Relaxed structures from a DFT study of F on O's site in amorphous Ga-Zn oxide (Ga:Zn = 1:5)

They can include metastable forms and reference structures, such as a clean host or a free molecule. Learned potentials proposed many of the starting structures, and made any amorphous part.

A periodic cell (FGa12O77Zn60, charge +1), relaxed in r2SCAN:
150
Lattice="12.428 0 0 0 12.428 0 0 0 12.428" pbc="T T T"
Zn 2.924 1.655 0.058
O 5.836 7.686 0.182
Zn 4.773 9.357 0.164
O 3.179 3.593 0.351
O 0.133 8.13 0.429
O 9.793 3.459 0.619
Zn 5.86 5.649 0.563
O 0.59 11.593 0.593
O 6.228 3.602 0.686
Zn 2.702 11.489 0.669
Zn 6.511 12.23 0.778
Zn 7.56 7.781 1.029
O 8.759 11.796 1.138
Zn 8.024 2.777 1.194
O 0.013 4.923 1.31
Zn 9.463 5.385 1.254
Zn 0.364 9.829 1.257
Ga 9.104 10.079 1.347
Zn 1.881 4.596 1.364
O 7.704 5.949 1.621
O 2.28 6.924 1.654
O 3.801 10.121 1.676
O 2.543 0.749 1.754
Zn 4.671 3.541 1.949
Zn 0.291 6.816 1.933
Zn 11.205 3.568 1.985
Zn 0.64 0.536 2.052
F 10.854 10.045 2.154
O 5.121 5.385 2.459
Zn 2.739 8.71 2.505
O 8.205 9.029 2.494
O 6.322 12.314 2.681
O 12.196 2.161 2.77
Zn 8.306 0.154 2.974
O 8.087 2.138 2.993
Zn 3.449 6.086 3.064
O 1.043 9.537 3.103
Zn 4.926 10.989 3.094
O 2.44 4.384 3.231
O 10.039 4.657 3.198
Zn 6.851 5.522 3.416
Zn 3.317 1.052 3.538
O 11.739 7.067 3.489
O 4.699 2.517 3.621
O 0.196 12.114 3.807
Zn 6.369 1.62 3.929
Ga 11.24 10.934 3.863
Zn 0.938 3.286 3.953
O 3.554 7.764 3.993
O 9.839 12.076 3.993
Zn 11.115 1.196 4.069
Ga 7.678 8.957 4.199
Zn 8.901 3.368 4.318
Zn 1.858 11.017 4.272
O 3.616 11.757 4.283
Ga 11.029 5.679 4.42
O 6.955 7.241 4.412
O 6.061 9.886 4.369
Zn 0.137 8.402 4.612
O 2.155 2.034 4.841
Zn 3.496 3.59 4.785
Zn 5.25 8.081 4.819
O 7.426 4.432 4.948
O 12.292 4.433 5.139
O 11.244 9.75 5.186
O 7.253 0.592 5.347
O 10.115 2.151 5.372
Zn 6.448 11.359 5.56
Zn 2.691 8.099 5.736
O 10.169 6.422 5.844
O 8.536 8.955 5.803
O 1.861 9.852 5.829
Zn 8.32 6.82 5.85
O 0.983 7.282 6.003
Zn 8.952 0.783 6.309
O 2.948 4.554 6.33
Zn 1.189 5.347 6.373
Zn 11.431 3.174 6.456
Ga 9.958 9.857 6.51
Zn 1.964 1.477 6.629
O 4.411 7.885 6.575
Zn 7.009 4.303 6.822
O 7.201 6.342 7.325
O 5.963 10.809 7.302
O 9.173 11.365 7.302
O 1.115 12.281 7.314
Ga 1.888 10.65 7.429
Zn 5.137 6.387 7.475
O 10.181 4.097 7.559
O 0.505 2.591 7.658
O 7.645 2.617 7.697
Zn 10.595 5.931 7.695
Zn 0.308 7.761 7.759
O 3.546 1.504 7.94
Zn 3.649 3.658 7.897
O 11.063 9.142 7.883
Zn 4.979 9.242 7.87
O 5.347 4.56 7.973
Zn 4.575 12.197 8.017
O 0.158 5.813 8.106
Zn 12.158 0.889 8.236
O 10.184 1.32 8.176
O 3.505 10.568 8.357
Ga 9.28 2.913 8.535
Zn 7.437 11.001 8.576
O 1.2 9.378 8.769
Zn 6.454 1.778 8.87
Ga 7.421 7.2 8.981
O 5.499 7.73 9.028
Zn 0.527 4.087 9.07
O 9.445 6.722 9.051
Zn 9.902 12.092 9.105
O 7.884 9.038 9.311
Ga 12.008 10.059 9.325
O 5.978 0.017 9.364
Zn 9.774 8.571 9.367
Zn 2.521 1.69 9.55
O 2.53 3.748 9.55
O 11.853 11.851 9.585
Zn 5.952 4.697 9.892
Zn 2.813 9.826 10.095
O 5.596 2.849 10.181
O 9.052 3.461 10.282
O 8.557 11.507 10.277
O 7.253 5.994 10.407
Zn 9.129 5.456 10.56
O 11.072 9.237 10.61
O 11.873 3.775 10.652
Zn 4.96 7.332 10.823
Zn 4.986 11.94 10.941
O 1.624 1.307 11.095
Ga 3.006 4.599 11.14
Zn 7.728 9.894 11.109
O 4.624 5.452 11.221
O 3.382 8.445 11.309
O 3.252 11.234 11.287
Zn 0.051 0.224 11.396
Ga 10.453 2.874 11.366
O 1.59 5.731 11.45
O 10.729 1.088 11.567
Zn 9.023 0.237 11.793
Ga 5.967 2.288 11.843
Zn 12.155 5.277 11.8
O 10.322 6.114 12.035
Zn 10.786 7.996 12.015
O 6.181 10.661 12.02
Zn 1.993 7.468 12.178
O 4.795 0.957 12.325
O 7.51 1.351 12.301
O 8.941 8.881 12.394

A periodic cell (FGa12O77Zn60, charge +1), relaxed in HSE06:
150
Lattice="12.428 0 0 0 12.428 0 0 0 12.428" pbc="T T T"
Zn 2.928 1.651 0.028
Zn 4.72 9.435 0.084
O 5.796 7.729 0.161
O 3.17 3.576 0.324
Zn 5.852 5.668 0.547
O 0.099 8.14 0.462
O 9.78 3.456 0.625
O 0.602 11.577 0.589
O 6.229 3.606 0.69
Zn 2.711 11.491 0.685
Zn 6.501 12.247 0.797
Zn 7.507 7.818 1.021
Zn 8.012 2.778 1.206
Zn 9.442 5.391 1.243
O 8.818 11.805 1.165
Zn 1.886 4.67 1.298
Zn 0.341 9.835 1.298
O 12.42 4.94 1.356
Ga 9.1 10.082 1.361
O 7.692 5.984 1.604
O 2.538 0.757 1.732
O 2.246 6.942 1.683
O 3.814 10.116 1.693
Zn 4.643 3.553 1.933
Zn 0.642 0.534 2.045
Zn 11.191 3.571 1.983
Zn 0.257 6.829 1.968
F 10.831 10.065 2.22
O 5.109 5.396 2.427
Zn 2.758 8.714 2.518
O 8.159 9.06 2.488
O 6.343 12.305 2.701
O 12.187 2.162 2.756
Zn 8.328 0.17 2.958
O 8.092 2.14 3.006
Zn 3.446 6.094 3.051
O 1.057 9.533 3.115
Zn 4.933 10.981 3.107
O 2.465 4.375 3.171
O 10.021 4.658 3.185
Zn 6.824 5.543 3.395
Zn 3.323 1.061 3.514
O 11.685 7.081 3.519
O 4.71 2.516 3.604
O 0.186 12.123 3.799
Zn 6.375 1.617 3.94
Zn 0.962 3.303 3.896
Ga 11.22 10.979 3.906
O 3.575 7.758 3.995
Zn 11.11 1.24 4.068
O 9.827 12.125 4.068
Ga 7.67 8.952 4.196
Zn 8.875 3.399 4.316
Zn 1.855 11.026 4.284
O 3.613 11.771 4.269
Ga 11.02 5.654 4.41
O 6.937 7.249 4.406
O 6.078 9.9 4.402
Zn 0.128 8.422 4.599
O 2.15 2.04 4.809
Zn 3.49 3.584 4.757
Zn 5.248 8.107 4.845
O 7.378 4.439 4.935
O 12.313 4.434 5.112
O 11.258 9.781 5.206
O 7.231 0.628 5.407
O 10.125 2.212 5.383
Zn 6.44 11.383 5.586
Zn 2.692 8.103 5.713
Zn 8.287 6.808 5.843
O 8.592 8.9 5.758
O 1.896 9.86 5.836
O 10.085 6.215 5.86
O 0.98 7.301 5.98
Zn 8.984 0.76 6.272
O 2.949 4.567 6.293
Zn 11.492 3.17 6.43
Zn 1.199 5.372 6.357
Ga 9.961 9.835 6.513
Zn 1.98 1.45 6.592
O 4.395 7.904 6.588
Zn 6.952 4.337 6.81
O 1.095 12.255 7.25
O 7.171 6.361 7.332
O 5.952 10.809 7.318
O 9.159 11.322 7.292
Ga 1.895 10.653 7.43
Zn 5.117 6.414 7.503
O 0.555 2.525 7.661
O 7.711 2.74 7.72
Zn 10.614 5.908 7.697
Zn 0.363 7.775 7.76
O 3.536 1.514 7.903
Zn 3.606 3.683 7.881
O 10.589 4.015 7.888
O 11.061 9.115 7.874
Zn 4.955 9.256 7.881
O 5.311 4.576 7.973
Zn 4.578 12.228 8.027
O 10.155 1.271 8.115
O 0.197 5.856 8.1
Zn 12.139 0.84 8.175
O 3.493 10.602 8.381
Ga 9.353 2.904 8.541
Zn 7.441 10.991 8.571
O 1.198 9.393 8.764
Zn 6.525 1.826 8.865
Zn 0.335 4.063 9.017
O 9.424 6.678 9.024
Ga 7.399 7.199 8.992
O 5.488 7.747 9.044
Zn 9.899 12.065 9.089
O 6.01 0.063 9.329
Zn 9.779 8.516 9.341
O 7.895 9.021 9.317
Ga 11.991 10.033 9.312
Zn 2.442 1.758 9.486
O 2.493 3.768 9.534
O 11.842 11.822 9.558
Zn 5.929 4.707 9.883
Zn 2.812 9.825 10.098
O 5.649 2.855 10.186
O 9.073 3.429 10.288
O 8.562 11.509 10.273
O 7.245 5.991 10.406
Zn 9.112 5.431 10.549
O 11.078 9.178 10.58
O 11.92 3.711 10.733
Zn 4.913 7.329 10.829
Zn 5.065 11.966 10.934
O 1.688 1.168 11.051
Ga 2.992 4.582 11.121
Zn 7.759 9.89 11.109
O 4.603 5.444 11.207
O 3.31 8.393 11.27
Zn 0.047 0.213 11.383
Ga 10.452 2.856 11.39
O 3.426 11.087 11.383
O 10.727 1.07 11.561
O 1.592 5.681 11.573
Zn 9.018 0.226 11.803
Ga 5.982 2.299 11.849
Zn 12.134 5.249 11.838
O 10.311 6.102 12.02
Zn 10.773 7.989 12.027
O 6.239 10.682 12.032
Zn 1.947 7.466 12.201
O 4.812 0.966 12.313
O 7.514 1.347 12.322
O 8.954 8.891 12.414

A periodic cell (FGa12O77Zn60, charge -1), relaxed in r2SCAN:
150
Lattice="12.428 0 0 0 12.428 0 0 0 12.428" pbc="T T T"
Zn 2.888 1.702 0.095
O 9.031 8.98 0.052
O 5.935 7.728 0.205
Zn 4.819 9.348 0.201
O 3.127 3.655 0.39
O 0.202 8.242 0.444
O 9.783 3.563 0.629
Zn 5.919 5.701 0.622
O 0.537 11.578 0.611
O 6.228 3.615 0.736
Zn 2.609 11.438 0.679
Zn 6.626 12.132 0.768
Zn 7.669 7.889 1.121
O 8.786 11.697 1.092
Zn 8.049 2.841 1.213
Zn 9.544 5.561 1.163
O 12.402 4.978 1.252
Zn 1.856 4.753 1.404
Zn 12.401 9.899 1.426
Ga 9.551 10.063 1.528
O 7.725 5.988 1.604
O 2.298 6.864 1.62
O 3.777 10.103 1.659
O 2.496 0.738 1.75
F 10.386 7.288 1.781
Zn 0.111 6.903 1.903
Zn 0.585 0.559 2.025
Zn 4.63 3.591 1.964
Zn 11.201 3.622 1.999
Zn 2.663 8.676 2.449
O 5.14 5.412 2.514
O 8.199 9.241 2.505
O 6.309 12.294 2.649
Zn 8.338 0.138 2.834
O 12.186 2.186 2.784
O 8.107 2.117 2.996
Zn 3.44 6.097 3.096
O 1.023 9.513 3.091
Zn 4.896 10.982 3.083
O 2.455 4.369 3.249
O 10.1 4.619 3.312
Zn 6.926 5.531 3.409
Zn 3.291 1.04 3.522
Ga 11.066 10.791 3.532
O 4.682 2.497 3.605
O 12.308 6.799 3.75
O 0.052 12.042 3.719
Zn 6.363 1.583 3.866
Zn 0.936 3.289 3.971
O 3.551 7.804 3.974
O 9.742 12.036 4.05
Zn 11.194 1.102 4.113
Ga 7.703 9.025 4.197
Zn 1.752 11.024 4.228
O 3.542 11.726 4.246
Zn 8.943 3.339 4.353
O 7.012 7.281 4.372
O 6.036 9.892 4.39
Ga 11.129 5.634 4.472
Zn 0.182 8.415 4.72
Zn 3.497 3.563 4.796
Zn 5.277 8.052 4.765
O 2.145 2.006 4.86
O 7.452 4.423 4.946
O 11.231 9.752 5.031
O 12.323 4.345 5.263
O 7.132 0.606 5.374
O 10.147 2.053 5.384
Zn 6.382 11.353 5.585
Zn 2.725 8.171 5.72
O 10.226 6.497 5.809
Zn 8.369 6.877 5.841
O 8.553 9.004 5.813
O 1.815 9.894 5.829
Zn 8.996 0.502 5.912
O 1.091 7.317 6.18
O 2.967 4.539 6.341
Zn 1.207 5.367 6.388
Ga 10.048 9.881 6.433
Zn 11.417 3.087 6.53
O 4.451 7.918 6.541
Zn 1.962 1.493 6.664
Zn 7.041 4.338 6.829
O 9.34 11.436 7.183
O 7.176 6.396 7.264
O 10.075 4.102 7.449
Ga 1.874 10.653 7.45
O 5.995 10.833 7.365
O 1.137 12.303 7.405
Zn 5.128 6.407 7.462
Zn 10.606 5.909 7.646
O 0.549 2.598 7.71
O 7.598 2.69 7.779
Zn 3.668 3.676 7.922
Zn 0.348 7.741 7.893
O 11.1 9.184 7.856
Zn 4.988 9.254 7.864
O 3.558 1.526 7.973
O 5.351 4.598 7.996
Zn 4.557 12.212 8.062
O 0.127 5.792 8.154
O 3.511 10.565 8.346
Zn 12.227 0.92 8.4
O 10.331 1.429 8.428
Ga 9.269 2.92 8.533
O 1.215 9.397 8.816
Zn 7.334 11.014 8.761
Zn 6.44 1.793 8.915
O 9.395 6.749 8.917
Ga 7.413 7.243 8.935
O 5.491 7.751 9.021
Zn 9.881 12.108 8.997
Zn 0.571 4.092 9.106
Zn 9.782 8.564 9.329
O 5.931 0.044 9.43
O 7.889 9.068 9.369
Ga 12.002 10.06 9.362
Zn 2.538 1.721 9.593
O 2.575 3.774 9.59
O 11.828 11.834 9.665
Zn 5.957 4.708 9.916
Zn 2.826 9.827 10.116
O 5.613 2.871 10.243
O 9.075 3.501 10.28
O 8.584 11.546 10.259
O 7.25 6.033 10.355
Zn 9.127 5.486 10.457
O 11.114 9.098 10.57
O 11.935 3.725 10.672
Zn 5.038 7.353 10.853
Zn 4.925 11.969 11.018
O 1.601 1.334 11.113
Ga 3.019 4.66 11.182
Zn 7.856 9.923 11.234
O 4.656 5.483 11.271
O 3.438 8.458 11.323
O 3.173 11.277 11.279
Zn 0.031 0.243 11.442
Ga 10.46 2.922 11.385
O 1.603 5.822 11.364
O 10.748 1.151 11.711
Zn 12.184 5.315 11.723
Zn 9.073 0.242 11.821
O 10.371 6.106 11.8
Ga 5.972 2.286 11.906
O 6.173 10.669 11.969
Zn 10.786 7.989 12.114
Zn 1.982 7.54 12.19
O 4.745 1.004 12.346
O 7.525 1.348 12.344

A periodic cell (FGa12O77Zn60, charge -1), relaxed in HSE06:
150
Lattice="12.428 0 0 0 12.428 0 0 0 12.428" pbc="T T T"
Zn 2.882 1.71 0.09
O 9.04 8.989 0.059
O 5.933 7.735 0.202
Zn 4.814 9.356 0.192
O 3.122 3.661 0.383
O 0.198 8.238 0.442
O 9.786 3.56 0.626
Zn 5.925 5.709 0.628
O 0.54 11.578 0.605
O 6.231 3.615 0.742
Zn 2.615 11.444 0.681
Zn 6.642 12.13 0.771
Zn 7.667 7.894 1.12
O 8.789 11.697 1.093
Zn 8.052 2.835 1.211
Zn 9.546 5.564 1.168
O 12.405 4.974 1.258
Zn 1.86 4.76 1.404
Zn 12.426 9.897 1.417
Ga 9.542 10.064 1.537
O 7.728 5.995 1.606
O 2.295 6.866 1.621
O 2.493 0.743 1.743
O 3.779 10.097 1.661
F 10.381 7.292 1.788
Zn 0.109 6.899 1.906
Zn 0.589 0.553 2.026
Zn 4.639 3.593 1.971
Zn 11.2 3.618 1.996
O 5.14 5.413 2.511
Zn 2.668 8.676 2.461
O 8.19 9.245 2.505
O 6.311 12.288 2.648
Zn 8.338 0.138 2.836
O 12.186 2.184 2.781
O 8.107 2.114 2.994
Zn 3.443 6.102 3.087
O 1.024 9.507 3.093
Zn 4.894 10.982 3.087
O 2.457 4.373 3.248
O 10.104 4.613 3.31
Zn 6.923 5.541 3.413
Zn 3.286 1.042 3.519
Ga 11.066 10.791 3.534
O 4.684 2.49 3.604
O 12.29 6.798 3.75
O 0.051 12.036 3.711
Zn 6.365 1.572 3.865
Zn 0.937 3.289 3.968
O 3.559 7.8 3.976
O 9.747 12.037 4.044
Zn 11.189 1.099 4.098
Ga 7.7 9.022 4.192
Zn 1.745 11.017 4.239
O 3.534 11.728 4.235
Zn 8.939 3.339 4.349
O 7.009 7.287 4.379
O 6.045 9.897 4.395
Ga 11.122 5.63 4.471
Zn 0.172 8.409 4.714
Zn 3.487 3.554 4.789
Zn 5.277 8.07 4.774
O 2.139 2.004 4.859
O 7.444 4.417 4.944
O 11.235 9.758 5.031
O 12.321 4.346 5.257
O 7.137 0.597 5.372
O 10.157 2.053 5.379
Zn 6.396 11.345 5.606
Zn 2.729 8.172 5.716
O 10.215 6.478 5.807
Zn 8.365 6.896 5.85
O 8.566 9.011 5.794
O 1.829 9.895 5.84
Zn 9.004 0.504 5.903
O 1.095 7.322 6.175
O 2.961 4.534 6.335
Zn 1.204 5.372 6.377
Ga 10.054 9.886 6.426
Zn 11.42 3.092 6.526
O 4.451 7.917 6.545
Zn 1.959 1.494 6.667
Zn 7.041 4.336 6.829
O 9.354 11.436 7.169
O 7.183 6.402 7.276
O 5.987 10.829 7.377
O 1.132 12.295 7.395
O 10.095 4.092 7.47
Zn 5.146 6.42 7.476
Ga 1.869 10.653 7.454
Zn 10.602 5.904 7.644
O 0.549 2.59 7.717
O 7.603 2.695 7.79
Zn 3.665 3.689 7.917
Zn 0.377 7.737 7.897
O 11.094 9.187 7.851
Zn 4.974 9.252 7.866
O 3.557 1.528 7.966
O 5.351 4.602 7.993
O 0.13 5.798 8.15
Zn 4.546 12.209 8.07
Zn 12.212 0.905 8.38
O 10.322 1.42 8.424
O 3.5 10.564 8.351
Ga 9.274 2.913 8.534
O 1.208 9.4 8.817
Zn 7.313 11.01 8.784
Zn 6.439 1.806 8.928
O 9.392 6.743 8.918
Ga 7.414 7.241 8.95
O 5.495 7.754 9.029
Zn 9.879 12.096 8.986
Zn 0.56 4.095 9.105
Zn 9.78 8.557 9.308
O 5.921 0.052 9.424
O 7.888 9.064 9.378
Ga 11.992 10.05 9.355
Zn 2.527 1.751 9.582
O 2.576 3.786 9.588
O 11.823 11.819 9.656
Zn 5.947 4.715 9.915
Zn 2.823 9.833 10.123
O 5.629 2.878 10.258
O 9.088 3.497 10.276
O 8.581 11.551 10.255
O 7.251 6.03 10.357
Zn 9.127 5.482 10.457
O 11.112 9.082 10.555
O 11.935 3.723 10.677
Zn 5.026 7.351 10.858
Zn 4.937 11.98 11.032
O 1.609 1.32 11.101
Ga 3.015 4.663 11.182
Zn 7.868 9.926 11.239
O 4.648 5.483 11.266
O 3.428 8.456 11.321
O 3.192 11.268 11.289
Zn 0.031 0.24 11.433
Ga 10.462 2.921 11.385
O 1.599 5.816 11.363
O 10.748 1.153 11.703
Zn 12.179 5.305 11.734
Zn 9.075 0.244 11.821
O 10.368 6.104 11.805
Ga 5.973 2.291 11.916
O 6.18 10.672 11.971
Zn 10.785 7.987 12.108
Zn 1.975 7.529 12.188
O 4.743 1.019 12.343
O 7.523 1.348 12.344
